Relaxed point defects in InSeSb (C2/m)

Each is one defect in a periodic cell, named by the atoms that it adds and removes. Nearby atoms may have rearranged, and its site needn't be the most stable one. Unless it was free, the lattice is the bulk crystal's, which may come from another functional.

In in place of one Sb atom (In17Sb15Se16, charge +4), loosely relaxed in r2SCAN+rVV10:
48
Lattice="3.5329 -8.1415 -7.0879 3.5329 8.1415 -7.0879 9.0314 0 7.8508" pbc="T T T"
Sb 8.907 1.592 -10.352
In 7.625 0.037 -8.166
Se 4.978 -0.07 -8.079
Se 5.297 4.068 -7.995
Se 5.132 -4.242 -7.793
In 7.835 -4.153 -7.644
Se 11.479 -1.87 -7.566
In 7.989 4.002 -7.572
Se 11.493 2.099 -7.467
In 5.295 1.96 -6.366
In 5.358 -2.039 -6.303
Se 8.054 -1.888 -6.33
In 5.36 6.059 -6.296
In 5.372 -6.239 -6.077
Se 7.98 1.809 -6.137
In 11.557 0.098 -5.731
Se 14.274 0.086 -5.417
Sb 3.89 1.909 -3.957
Sb 4.072 -2.265 -3.841
Sb 4.946 6.217 -3.525
Sb 10.054 -3.946 -3.423
Sb 10.052 4.071 -3.367
Sb 10.125 0.013 -3.34
Sb 5.757 -0.083 -2.998
In 7.525 7.634 -3.015
Sb 5.842 3.678 -2.871
Sb 6.15 -3.888 -2.724
Sb 11.936 -5.915 -2.478
Sb 11.988 -2.018 -2.501
Sb 11.955 2.078 -2.526
Se 1.632 -0.004 -0.786
In 4.37 -0.004 -0.578
Se 7.936 2.109 -0.461
Se 7.974 -1.999 -0.445
In 10.649 2.123 -0.063
In 10.64 -5.997 0.007
In 10.683 -1.999 -0.018
In 10.645 6.223 -0.047
Se 4.541 -2.024 1.175
In 8.002 0.058 1.172
Se 4.573 2.001 1.169
In 7.978 -3.987 1.331
In 7.982 4.106 1.273
Se 10.665 4.174 1.636
Se 10.666 -3.992 1.741
Se 10.666 0.088 1.669
Sb 6.849 0.01 3.71
Sb 8.467 -2.137 4.612

In in place of one Sb atom (In17Sb15Se16, charge -2), relaxed in r2SCAN+rVV10:
48
Lattice="3.5329 -8.1415 -7.0879 3.5329 8.1415 -7.0879 9.0314 0 7.8508" pbc="T T T"
Sb 7.52 -1.961 -10.815
Sb 7.579 1.898 -10.793
In 9.915 -0.058 -10.197
Se 5.284 -4.074 -7.877
Se 5.24 -0.018 -7.885
In 8.148 -0.024 -7.85
Se 5.278 4.038 -7.888
In 7.986 -4.017 -7.582
In 7.978 4.016 -7.582
Se 11.565 -2.066 -7.538
Se 11.572 2.054 -7.546
In 5.394 -2.015 -6.167
In 5.412 1.982 -6.171
In 5.353 -6.123 -6.134
In 5.314 6.095 -6.149
In 11.582 -0.003 -5.86
Se 8.046 -2.061 -5.813
Se 8.064 2.041 -5.837
Se 14.294 -0.007 -5.496
Sb 3.968 -2.066 -3.761
Sb 3.999 2.035 -3.756
Sb 10.231 -4.086 -3.407
Sb 10.227 -0.004 -3.418
Sb 10.233 4.066 -3.405
Sb 5.806 -4.12 -2.928
Sb 5.828 -0.032 -2.925
Sb 5.807 4.12 -2.935
Sb 12.111 -2.042 -2.577
Sb 12.115 2.023 -2.565
Se 1.743 -0.01 -0.818
In 4.434 -0.018 -0.514
Se 8.031 2.008 -0.459
Se 8.034 -2.035 -0.437
In 10.742 -6.107 -0.111
In 10.745 -2.041 -0.14
In 10.738 2.017 -0.139
In 10.735 6.089 -0.11
Se 4.526 -2.05 1.194
Se 4.558 2.033 1.171
In 8.112 -4.068 1.275
In 8.109 -0.006 1.286
In 8.092 4.039 1.262
Se 10.815 -4.064 1.591
Se 10.807 -0.011 1.582
Se 10.793 4.036 1.585
Sb 6.7 0.003 3.699
Sb 8.577 -2.043 4.546
Sb 8.59 2.037 4.55

In in place of one Sb atom (In17Sb15Se16, charge +1, atomic moments summing to 0.5 μB), relaxed in r2SCAN+rVV10:
48
Lattice="3.5329 -8.1415 -7.0879 3.5329 8.1415 -7.0879 9.0314 0 7.8508" pbc="T T T"
Sb 7.752 -2.098 -10.697
Sb 9.089 1.508 -10.34
In 7.628 0.134 -8.252
Se 4.979 -0.008 -8.034
Se 5.231 4.093 -7.926
Se 5.202 -4.207 -7.799
In 7.918 -4.138 -7.693
In 7.929 4.033 -7.665
Se 11.508 -1.955 -7.471
Se 11.495 2.099 -7.472
Se 8.056 -1.825 -6.39
In 5.373 -2.004 -6.284
In 5.292 1.987 -6.273
In 5.316 6.082 -6.173
Se 7.974 1.886 -6.15
In 5.336 -6.195 -6.028
In 11.553 0.093 -5.737
Se 14.272 0.08 -5.432
Sb 3.949 -2.189 -3.875
Sb 3.898 1.946 -3.858
Sb 10.103 -3.98 -3.39
Sb 10.166 4.118 -3.362
Sb 10.156 0.055 -3.331
In 7.209 7.056 -3.185
Sb 5.752 -0.096 -2.987
Sb 5.893 3.804 -2.941
Sb 6.073 -3.819 -2.798
Sb 12.026 -2.007 -2.53
Sb 12.04 2.094 -2.517
Se 1.658 0.003 -0.74
In 4.384 0.027 -0.558
Se 8.007 -1.96 -0.382
Se 8 2.075 -0.407
In 10.663 -6.035 -0.061
In 10.707 -1.988 -0.061
In 10.697 2.108 -0.07
In 10.685 6.192 -0.057
Se 4.52 -2.033 1.16
Se 4.583 2.043 1.165
In 8.049 -3.994 1.325
In 8.076 0.058 1.31
In 8.03 4.084 1.321
Se 10.76 0.063 1.647
Se 10.725 4.151 1.645
Se 10.749 -4.023 1.664
Sb 6.726 0.058 3.745
Sb 8.523 -2.011 4.597
Sb 8.485 2.18 4.588

In in place of one Sb atom (In17Sb15Se16, charge +3, atomic moments summing to 0.5 μB), relaxed in r2SCAN+rVV10:
48
Lattice="3.5329 -8.1415 -7.0879 3.5329 8.1415 -7.0879 9.0314 0 7.8508" pbc="T T T"
Sb 8.954 1.585 -10.331
In 7.62 0.059 -8.184
Se 4.98 -0.065 -8.062
Se 5.273 4.078 -7.956
Se 5.149 -4.254 -7.786
In 7.856 -4.173 -7.677
Se 11.495 -1.878 -7.565
In 7.969 4.007 -7.598
Se 11.463 2.114 -7.454
Se 8.048 -1.89 -6.355
In 5.355 -2.048 -6.288
In 5.28 1.958 -6.33
In 5.388 6.062 -6.243
Se 7.963 1.829 -6.132
In 5.38 -6.238 -6.048
In 11.544 0.103 -5.734
Se 14.266 0.1 -5.426
Sb 3.992 -2.24 -3.855
Sb 3.837 1.916 -3.943
Sb 4.833 6.166 -3.505
Sb 10.038 -3.921 -3.44
Sb 10.144 0.025 -3.325
Sb 10.104 4.082 -3.349
In 7.456 7.502 -3.103
Sb 5.735 -0.078 -3.022
Sb 5.875 3.635 -2.89
Sb 6.113 -3.836 -2.744
Sb 11.893 -5.923 -2.506
Sb 12.013 -2.026 -2.516
Sb 12.005 2.078 -2.512
Se 1.644 -0.01 -0.754
In 4.387 0.01 -0.581
Se 7.992 -1.986 -0.437
Se 7.968 2.101 -0.442
In 10.671 2.127 -0.058
In 10.618 -6 -0.02
In 10.697 -1.996 -0.04
In 10.662 6.225 -0.045
Se 4.567 -2.015 1.167
In 8.03 0.052 1.2
Se 4.589 2.006 1.175
In 8.002 -3.974 1.338
In 7.988 4.117 1.272
Se 10.673 4.183 1.646
Se 10.695 -4 1.712
Se 10.693 0.078 1.664
Sb 6.801 -0.007 3.706
Sb 8.5 -2.097 4.617

In in place of one Se atom (In17Sb16Se15, charge +1), relaxed in r2SCAN+rVV10:
48
Lattice="3.5329 -8.1415 -7.0879 3.5329 8.1415 -7.0879 9.0314 0 7.8508" pbc="T T T"
Sb 7.532 -2.119 -10.862
Sb 7.543 2.032 -10.842
Sb 9.353 -0.053 -10.011
Se 5.343 4.279 -8.067
Se 5.355 -4.306 -8.011
In 4.442 -0.018 -7.883
In 8.042 -4.165 -7.596
In 8.01 4.024 -7.622
Se 11.594 -1.991 -7.491
Se 11.602 2.036 -7.524
In 8.29 -0.111 -7.443
In 5.241 -2.243 -6.357
In 5.076 2.269 -6.384
In 5.412 -6.2 -6.181
In 5.434 6.115 -6.178
Se 7.821 1.955 -5.934
Se 7.965 -2.133 -5.847
In 11.71 0.039 -5.767
Se 14.39 0.021 -5.46
Sb 4.037 -2.151 -3.785
Sb 3.989 2.055 -3.756
Sb 10.206 0.063 -3.411
Sb 10.241 4.155 -3.421
Sb 10.389 -4.048 -3.292
Sb 5.848 -0.029 -3.072
Sb 5.938 -4.13 -2.91
Sb 5.91 4.034 -2.922
Sb 12.164 -1.851 -2.494
Sb 12.093 2.066 -2.541
Se 1.77 -0.045 -0.832
In 4.475 -0.051 -0.626
Se 8.012 -2.003 -0.472
Se 7.99 2.102 -0.427
In 10.785 -6.106 -0.117
In 10.667 -2.044 -0.13
In 10.663 2.117 -0.15
In 10.783 6.156 -0.13
Se 4.602 -2.059 1.166
In 8.039 0.035 1.241
Se 4.578 1.93 1.19
In 8.103 -4.052 1.252
In 8.129 4.128 1.313
Se 10.809 -4.049 1.575
Se 10.83 0.037 1.558
Se 10.844 4.108 1.577
Sb 6.729 0.067 3.702
Sb 8.606 -1.984 4.512
Sb 8.692 2.017 4.572

In in place of one Se atom (In17Sb16Se15, charge +3), relaxed in r2SCAN+rVV10:
48
Lattice="3.5329 -8.1415 -7.0879 3.5329 8.1415 -7.0879 9.0314 0 7.8508" pbc="T T T"
Sb 7.599 -1.983 -10.879
Sb 7.573 1.952 -10.903
Sb 9.589 0.004 -10.217
In 5.378 -0.008 -9.362
Se 5.264 -3.982 -7.992
Se 5.259 3.982 -7.981
In 7.973 -4.112 -7.683
In 7.967 4.118 -7.702
In 8.66 -0.011 -7.608
Se 11.549 -2.007 -7.415
Se 11.548 2.009 -7.416
In 5.288 -6.108 -6.34
In 5.429 -1.973 -6.266
In 5.303 6.102 -6.318
In 5.419 2.038 -6.199
Se 8.102 -2.016 -6.012
Se 8.088 2.017 -6.031
In 11.709 0.002 -5.653
Se 14.368 -0.004 -5.382
Sb 3.956 -1.914 -3.848
Sb 3.97 1.95 -3.79
Sb 10.295 -4.084 -3.27
Sb 10.145 0.022 -3.329
Sb 10.261 4.081 -3.262
Sb 5.786 -4.026 -3.061
Sb 5.846 4.034 -3.01
Sb 5.904 -0.004 -2.884
Sb 12.001 -1.929 -2.371
Sb 12.016 1.962 -2.372
Se 1.752 -0.014 -0.953
In 4.455 0.005 -0.489
Se 7.99 -2.065 -0.338
Se 7.998 2.058 -0.347
In 10.724 -6.106 -0.03
In 10.732 6.109 -0.04
In 10.659 -2.022 0.079
In 10.671 2.02 0.071
Se 4.466 -2.078 1.174
Se 4.445 2.075 1.192
In 8.094 -4.09 1.386
In 8.007 -0.001 1.352
In 8.11 4.085 1.373
Se 10.798 -4.099 1.722
Se 10.812 4.101 1.707
Se 10.72 0.003 1.776
Sb 6.658 0.004 3.796
Sb 8.576 -2.003 4.619
Sb 8.586 1.998 4.636

In in place of one Se atom (In17Sb16Se15, charge -1), relaxed in r2SCAN+rVV10:
48
Lattice="3.5329 -8.1415 -7.0879 3.5329 8.1415 -7.0879 9.0314 0 7.8508" pbc="T T T"
Sb 7.466 -2.111 -10.818
Sb 7.452 2.097 -10.842
Sb 9.073 0.004 -9.711
In 4.696 -0.005 -8.448
Se 5.363 -4.25 -7.924
Se 5.349 4.237 -7.892
Se 11.603 2.018 -7.561
In 8.036 -4.105 -7.534
Se 11.593 -2.012 -7.548
In 8.014 4.07 -7.549
In 7.654 0.02 -7.237
In 5.383 -2.014 -6.399
In 5.355 1.987 -6.38
In 5.408 -6.169 -6.131
In 5.437 6.142 -6.092
In 11.659 0.007 -5.82
Se 8.113 -2.156 -5.724
Se 8.132 2.161 -5.691
Se 14.374 0.001 -5.533
Sb 4.047 -2.084 -3.858
Sb 4.046 2.075 -3.831
Sb 10.202 -4.122 -3.454
Sb 10.146 4.109 -3.498
Sb 10.314 -0.004 -3.374
Sb 5.857 -0.009 -3.022
Sb 5.866 -4.092 -2.9
Sb 5.884 4.074 -2.882
Sb 12.142 -2.101 -2.567
Sb 12.116 2.121 -2.582
Se 1.732 -0.027 -0.778
In 4.436 -0.014 -0.622
Se 8.066 -2.025 -0.479
Se 8.057 2.043 -0.471
In 10.771 -6.097 -0.157
In 10.754 2.108 -0.154
In 10.766 6.101 -0.159
In 10.756 -2.089 -0.149
In 8.08 -4.078 1.229
Se 4.606 -1.967 1.188
In 8.142 0.008 1.244
Se 4.572 1.936 1.198
In 8.086 4.091 1.244
Se 10.89 0.011 1.505
Se 10.787 -4.083 1.592
Se 10.8 4.093 1.597
Sb 6.78 0.021 3.68
Sb 8.583 -2.089 4.488
Sb 8.634 2.072 4.515

In in place of one Se atom (In17Sb16Se15, charge -3), relaxed in r2SCAN+rVV10:
48
Lattice="3.5329 -8.1415 -7.0879 3.5329 8.1415 -7.0879 9.0314 0 7.8508" pbc="T T T"
Sb 7.621 -1.954 -10.765
Sb 7.638 1.967 -10.795
Sb 9.588 0.004 -9.998
In 5.016 -0.031 -8.61
Se 5.303 -4.202 -7.904
Se 5.312 4.197 -7.868
In 7.786 0.034 -7.744
In 7.963 -3.986 -7.512
Se 11.583 -2.024 -7.517
Se 11.604 2.045 -7.517
In 7.973 4.006 -7.525
In 5.129 -1.864 -6.382
In 5.204 1.837 -6.397
In 5.422 -6.134 -6.158
In 5.446 6.124 -6.109
Se 7.929 -1.955 -5.846
In 11.628 0.012 -5.802
Se 8.031 1.998 -5.834
Se 14.358 0.006 -5.532
Sb 4.01 2.106 -3.777
Sb 3.977 -2.1 -3.744
Sb 10.171 -4.076 -3.439
Sb 10.137 4.032 -3.448
Sb 10.357 0.002 -3.324
Sb 5.818 0.001 -2.997
Sb 5.861 -4.043 -2.858
Sb 5.863 4.062 -2.846
Sb 12.216 -2.057 -2.48
Sb 12.239 2.022 -2.443
Se 1.733 -0.021 -0.779
In 4.443 -0.002 -0.586
Se 8.117 -2.032 -0.431
Se 8.104 2.037 -0.438
In 10.769 -6.074 -0.134
In 10.844 -2.026 -0.056
In 10.827 2.047 -0.051
In 10.76 6.088 -0.133
Se 4.617 -2.001 1.177
Se 4.585 2.007 1.174
In 8.09 -4.064 1.301
In 8.091 0.004 1.282
In 8.076 4.075 1.281
Se 10.81 -4.087 1.641
Se 10.795 4.104 1.641
Se 10.768 0.013 1.664
Sb 6.748 0.014 3.724
Sb 8.543 -2.12 4.504
Sb 8.596 2.097 4.522

In in place of one Se atom (In17Sb16Se15, charge +2, atomic moments summing to 0.6 μB), relaxed in r2SCAN+rVV10:
48
Lattice="3.5329 -8.1415 -7.0879 3.5329 8.1415 -7.0879 9.0314 0 7.8508" pbc="T T T"
Sb 7.63 -2.027 -10.923
Sb 7.611 2.025 -10.941
Sb 9.567 0.012 -10.268
In 5.449 -0.022 -9.656
Se 5.244 -3.801 -7.934
Se 5.234 3.827 -7.928
In 7.939 -4.01 -7.687
In 7.92 4.03 -7.69
In 8.685 0.011 -7.628
Se 11.572 -2.011 -7.398
Se 11.559 2.002 -7.393
In 5.298 -5.998 -6.382
In 5.31 6.022 -6.368
In 5.413 -1.562 -6.335
In 5.395 1.604 -6.317
Se 8.106 -1.946 -5.998
Se 8.093 1.969 -6.001
In 11.692 -0.007 -5.63
Se 14.36 -0.007 -5.357
Sb 4.043 -1.939 -3.822
Sb 4.057 1.985 -3.795
Sb 10.245 -4.117 -3.272
Sb 10.126 0.01 -3.316
Sb 10.203 4.081 -3.252
Sb 5.842 -4.017 -2.996
Sb 5.894 4.045 -2.979
Sb 5.924 0.007 -2.841
Sb 11.97 -1.976 -2.38
Sb 11.989 1.982 -2.383
Se 1.734 0.005 -0.922
In 4.431 0.021 -0.487
Se 7.985 -2.06 -0.311
Se 7.997 2.039 -0.319
In 10.724 -6.093 0.005
In 10.741 6.083 -0.005
In 10.66 -2.035 0.082
In 10.674 2.018 0.073
Se 4.454 -2.101 1.137
Se 4.439 2.128 1.158
In 8.054 -4.09 1.405
In 8.023 -0.008 1.388
In 8.084 4.075 1.387
Se 10.782 4.079 1.736
Se 10.76 -4.091 1.751
Se 10.74 -0.005 1.774
Sb 6.681 -0.013 3.836
Sb 8.578 -2.046 4.647
Sb 8.585 2.011 4.665

In in place of one Se atom (In17Sb16Se15, charge -2, atomic moments summing to 0.5 μB), relaxed in r2SCAN+rVV10:
48
Lattice="3.5329 -8.1415 -7.0879 3.5329 8.1415 -7.0879 9.0314 0 7.8508" pbc="T T T"
Sb 7.639 -1.964 -10.798
Sb 7.643 1.969 -10.808
Sb 9.599 -0.001 -10.031
In 5.088 -0.014 -8.494
Se 5.292 -4.221 -7.933
Se 5.298 4.22 -7.927
In 7.88 -0.022 -7.758
In 7.96 3.994 -7.558
In 7.957 -4.008 -7.538
Se 11.585 -2.036 -7.505
Se 11.604 2.046 -7.518
In 5.097 -1.939 -6.367
In 5.098 1.945 -6.39
In 5.425 -6.139 -6.168
In 5.45 6.124 -6.144
Se 7.902 -1.971 -5.873
Se 7.901 1.952 -5.895
In 11.635 0.011 -5.805
Se 14.352 -0.002 -5.5
Sb 3.971 2.1 -3.752
Sb 3.971 -2.117 -3.732
Sb 10.281 -4.061 -3.369
Sb 10.301 0.01 -3.355
Sb 10.214 4.052 -3.426
Sb 5.807 0 -3.023
Sb 5.876 -4.052 -2.867
Sb 5.861 4.044 -2.862
Sb 12.185 2.014 -2.454
Sb 12.218 -1.952 -2.445
Se 1.767 -0.016 -0.794
In 4.478 -0.001 -0.578
Se 8.113 -2.021 -0.432
Se 8.09 2.047 -0.427
In 10.775 -6.094 -0.114
In 10.764 6.104 -0.128
In 10.83 -1.994 -0.026
In 10.807 2.026 -0.034
Se 4.619 -2.03 1.17
Se 4.59 2.016 1.184
In 8.12 -4.057 1.281
In 8.066 0.01 1.283
In 8.109 4.073 1.296
Se 10.828 -4.082 1.63
Se 10.82 4.105 1.626
Se 10.739 0.021 1.709
Sb 6.705 0.023 3.716
Sb 8.562 -2.053 4.51
Sb 8.621 2.034 4.551

Sb in place of one In atom (In15Sb17Se16, charge -2), relaxed in r2SCAN+rVV10:
48
Lattice="3.5329 -8.1415 -7.0879 3.5329 8.1415 -7.0879 9.0314 0 7.8508" pbc="T T T"
Sb 7.607 -2.065 -10.91
Sb 7.658 1.884 -10.725
Sb 9.643 -0.175 -10.236
Se 5.392 4.001 -8.016
Se 5.217 -4.116 -7.891
Se 4.948 -0.046 -7.934
In 7.938 -4.083 -7.702
Sb 8.519 0.179 -7.519
In 8.073 4.037 -7.473
In 5.304 -1.99 -6.263
In 5.388 1.934 -6.286
In 5.378 6.031 -6.289
In 5.365 -6.126 -6.126
In 11.02 0.036 -6.142
Se 7.998 -1.993 -6.023
Se 14.278 0.025 -5.419
Se 7.894 2.383 -5.431
Sb 3.972 1.983 -3.845
Sb 4.057 -2.14 -3.739
Sb 10.28 -4.065 -3.388
Sb 10.276 -0.016 -3.392
Sb 10.296 4.113 -3.366
Sb 5.859 -0.018 -2.95
Sb 5.886 3.962 -2.991
Sb 5.932 -4.143 -2.837
Sb 12.148 -2.024 -2.552
Sb 12.12 2.019 -2.552
Se 1.764 0.016 -0.82
Se 8.202 -5.947 -0.52
In 4.457 0.058 -0.539
Se 8.161 5.997 -0.514
Se 8.058 -2.004 -0.399
Se 8.054 2.019 -0.397
In 10.781 -1.981 -0.108
In 10.773 2.01 -0.094
In 10.83 -6.137 -0.021
In 10.788 6.18 -0.017
Se 4.549 -1.952 1.171
Se 4.538 2.084 1.194
In 8.18 -4.044 1.309
In 8.069 0.003 1.336
In 8.158 4.077 1.29
Se 10.877 -4.023 1.625
Se 10.862 4.057 1.627
Se 10.741 0.006 1.662
Sb 6.738 -0.007 3.79
Sb 8.645 -2.021 4.624
Sb 8.608 2.046 4.583

Sb in place of one In atom (In15Sb17Se16, charge -4), relaxed in r2SCAN+rVV10:
48
Lattice="3.5329 -8.1415 -7.0879 3.5329 8.1415 -7.0879 9.0314 0 7.8508" pbc="T T T"
Sb 7.83 -1.903 -10.82
Sb 9.972 0.001 -10.609
Sb 7.813 1.893 -10.615
Sb 8.251 -0.011 -8.269
Se 5.45 -3.838 -8.178
Se 5.446 3.904 -8.127
Se 4.91 0.024 -7.805
In 8.076 -3.929 -7.559
Se 11.69 -2.12 -7.469
Se 11.692 2.102 -7.459
In 8.108 3.971 -7.524
In 5.163 -5.99 -6.385
In 5.291 6.031 -6.434
In 10.288 -0.018 -6.286
In 5.441 -2.001 -6.248
In 5.437 2.02 -6.228
Se 8.003 -2.24 -5.547
Se 7.985 2.286 -5.527
Se 14.501 -0.007 -5.254
Sb 4.071 -2.127 -3.779
Sb 4.05 2.139 -3.774
Sb 10.085 -0.018 -3.412
Sb 10.227 -4.15 -3.343
Sb 10.239 4.134 -3.329
Sb 5.868 0.015 -2.991
Sb 6.001 4.07 -2.878
Sb 6.015 -4.046 -2.845
Sb 12.016 -1.99 -2.606
Sb 12.014 1.954 -2.61
Se 1.844 -0.021 -1.068
In 4.457 0.035 -0.586
Se 8.044 -2.007 -0.334
Se 8.064 1.981 -0.346
In 10.769 -1.998 -0.083
In 10.793 1.97 -0.071
In 10.787 -6.215 0.122
In 10.776 6.198 0.128
Se 4.527 -1.982 1.111
Se 4.5 2.043 1.099
In 8.14 4.036 1.344
In 8.142 -4.067 1.359
In 8.068 -0.011 1.412
Se 10.851 -4.016 1.671
Se 10.744 -0.02 1.707
Se 10.847 3.998 1.684
Sb 6.796 -0.025 3.896
Sb 8.644 -2.09 4.745
Sb 8.617 2.063 4.727

Sb in place of one In atom (In15Sb17Se16, charge -6), loosely relaxed in r2SCAN+rVV10:
48
Lattice="3.5329 -8.1415 -7.0879 3.5329 8.1415 -7.0879 9.0314 0 7.8508" pbc="T T T"
Sb 7.65 -1.983 -10.886
Sb 7.608 2.017 -10.85
Sb 9.627 0.065 -10.358
Se 5.358 -3.86 -8.021
Se 5.455 3.835 -7.901
Se 4.956 0.054 -7.809
Sb 8.576 0.504 -7.708
In 8.253 3.403 -7.549
In 7.979 -4.03 -7.435
In 4.846 -6.09 -6.518
In 11.017 0.138 -6.259
In 5.483 -1.909 -6.194
In 5.51 5.854 -6.21
In 5.41 1.92 -6.045
Se 8.01 -2.249 -5.531
Se 13.974 -0.15 -5.335
Se 7.809 2.223 -5.048
Sb 3.971 -2.014 -3.814
Sb 3.925 2.07 -3.643
Sb 10.22 -0.008 -3.456
Sb 10.271 4.11 -3.452
Sb 10.294 -4.1 -3.416
Sb 5.859 -3.997 -3.001
Sb 5.808 0.014 -2.862
Sb 5.84 4.06 -2.805
Sb 12.123 -2.001 -2.609
Sb 12.094 2.017 -2.614
Se 1.808 -0.272 -0.866
Se 8.616 -5.9 -0.551
Se 8.121 6.036 -0.643
Se 8.131 -2.027 -0.535
Se 8.051 2.062 -0.468
In 4.439 -0.125 -0.427
In 10.856 -1.986 -0.074
In 10.781 2.035 -0.14
In 10.749 6.209 -0.07
In 11.263 -6.123 0.187
In 8.198 -4.031 1.226
Se 4.636 -2.227 1.155
In 8.009 -0.008 1.219
Se 4.278 1.944 1.175
In 8.117 4.139 1.226
Se 10.669 0.075 1.621
Se 10.816 4.072 1.568
Se 10.778 -3.783 1.866
Sb 6.738 0.032 3.713
Sb 8.684 2.028 4.374
Sb 8.611 -2.017 4.557

Sb in place of one In atom (In15Sb17Se16, charge -1, atomic moments summing to 0.6 μB), loosely relaxed in r2SCAN+rVV10:
48
Lattice="3.5329 -8.1415 -7.0879 3.5329 8.1415 -7.0879 9.0314 0 7.8508" pbc="T T T"
Sb 7.505 -2.032 -10.884
Sb 7.545 1.986 -10.785
Sb 9.462 -0.076 -10.155
Se 5.305 -0.019 -7.983
Se 5.329 4.052 -7.979
Se 5.249 -4.097 -7.901
In 7.956 -4.109 -7.66
In 8.021 4.089 -7.545
Sb 8.687 0.044 -7.26
In 5.354 -1.979 -6.273
In 5.367 1.965 -6.295
In 5.339 6.075 -6.237
In 5.356 -6.11 -6.14
In 11.366 0.001 -5.979
Se 8.028 -2.157 -5.838
Se 7.96 2.269 -5.617
Se 14.196 0.013 -5.479
Sb 3.95 2.005 -3.864
Sb 4.007 -2.076 -3.807
Sb 10.285 -4.063 -3.379
Sb 10.299 4.09 -3.358
Sb 10.3 -0.009 -3.342
Sb 5.829 0.002 -2.959
Sb 5.817 4.023 -2.992
Sb 5.871 -4.085 -2.9
Sb 12.172 -2.036 -2.531
Sb 12.159 2.029 -2.529
Se 1.724 0.024 -0.808
Se 8.121 -5.984 -0.509
In 4.427 0.023 -0.542
Se 8.125 5.998 -0.532
Se 8.062 -2.009 -0.412
Se 8.065 2.018 -0.419
In 10.782 -6.104 -0.08
In 10.774 -2.019 -0.116
In 10.774 2.039 -0.101
In 10.774 6.126 -0.076
Se 4.508 -1.975 1.197
Se 4.527 2.037 1.193
In 8.139 -4.048 1.297
In 8.121 0.007 1.315
In 8.127 4.067 1.277
Se 10.843 -4.053 1.618
Se 10.816 0.001 1.615
Se 10.832 4.072 1.63
Sb 6.757 -0.005 3.747
Sb 8.646 -2.031 4.59
Sb 8.619 2.046 4.569

Sb in place of one In atom (In15Sb17Se16, charge -3, atomic moments summing to 0.5 μB), relaxed in r2SCAN+rVV10:
48
Lattice="3.5329 -8.1415 -7.0879 3.5329 8.1415 -7.0879 9.0314 0 7.8508" pbc="T T T"
Sb 7.738 -1.961 -10.912
Sb 7.731 1.977 -10.886
Sb 9.788 0.004 -10.446
Se 5.335 -3.98 -8.021
Se 5.377 3.965 -8.044
Sb 8.369 0.024 -7.948
Se 4.851 -0.006 -7.838
In 8.041 -3.93 -7.587
In 8.083 3.93 -7.561
Se 11.7 2.133 -7.483
In 5.384 -6.046 -6.323
In 5.395 6.024 -6.348
In 5.368 -1.982 -6.226
In 10.564 0.001 -6.218
In 5.406 1.974 -6.237
Se 7.933 -2.223 -5.615
Se 7.945 2.282 -5.546
Se 14.507 0.01 -5.327
Sb 4.028 -2.093 -3.751
Sb 4.02 2.099 -3.783
Sb 10.167 -0.01 -3.397
Sb 10.237 -4.115 -3.347
Sb 10.255 4.119 -3.34
Sb 5.881 0.011 -3.013
Sb 5.964 -4.059 -2.899
Sb 5.947 4.064 -2.908
Sb 12.07 -2.005 -2.579
Sb 12.064 1.987 -2.568
Se 1.839 -0.002 -0.91
In 4.516 0.011 -0.592
Se 8.057 -2.015 -0.353
Se 8.055 1.998 -0.357
Se 8.166 6.009 -0.408
In 10.781 -1.985 -0.086
In 10.778 1.985 -0.071
In 10.786 -6.192 0.058
In 10.779 6.197 0.076
Se 4.573 -2.024 1.085
Se 4.566 2.046 1.087
In 8.147 4.047 1.341
In 8.175 -4.054 1.359
In 8.048 -0.01 1.387
Se 10.879 -4.022 1.649
Se 10.707 -0.008 1.7
Se 10.851 4.025 1.665
Sb 6.74 -0.021 3.856
Sb 8.621 -2.054 4.698
Sb 8.598 2.043 4.665

Sb in place of one Se atom (In16Sb17Se15, charge +1), loosely relaxed in r2SCAN+rVV10:
48
Lattice="3.5329 -8.1415 -7.0879 3.5329 8.1415 -7.0879 9.0314 0 7.8508" pbc="T T T"
Sb 7.657 -2.02 -11.042
Sb 7.674 2.02 -11.046
Sb 9.584 -0.006 -10.293
Sb 5.274 0.016 -8.519
Se 5.296 -4.123 -8.175
Se 5.315 4.156 -8.185
In 8.228 0.02 -7.867
In 8.02 -4.04 -7.83
In 8.027 4.085 -7.82
Se 11.538 -2.051 -7.328
Se 11.548 2.011 -7.326
In 5.274 -2.016 -6.529
In 5.267 2.057 -6.527
In 5.425 -6.107 -6.425
In 5.426 6.132 -6.416
Se 7.999 -1.979 -6.143
Se 7.991 2.018 -6.138
In 11.611 -0.02 -5.606
Se 14.298 -0.019 -5.269
Sb 4.089 -2.062 -3.972
Sb 4.071 2.072 -3.969
Sb 5.924 0.011 -3.172
Sb 10.168 0.015 -3.198
Sb 5.968 -4.058 -3.113
Sb 10.323 -4.082 -3.125
Sb 5.966 4.06 -3.114
Sb 10.264 4.113 -3.145
Sb 12.034 -1.897 -2.187
Sb 12.019 1.954 -2.204
Se 1.826 0.011 -1.049
In 4.534 0.024 -0.737
Se 8 -2.074 -0.226
Se 7.988 2.017 -0.219
In 10.713 -6.136 0.096
In 10.705 6.104 0.081
In 10.646 -2.029 0.227
In 10.64 1.992 0.22
Se 4.576 -2.023 0.993
Se 4.571 2.072 0.984
In 8.059 -4.114 1.489
In 7.96 -0.034 1.483
In 8.059 4.067 1.476
Se 10.77 -4.124 1.833
Se 10.767 4.094 1.817
Se 10.673 -0.017 1.938
Sb 6.594 0.003 3.906
Sb 8.565 -1.971 4.744
Sb 8.573 1.97 4.756
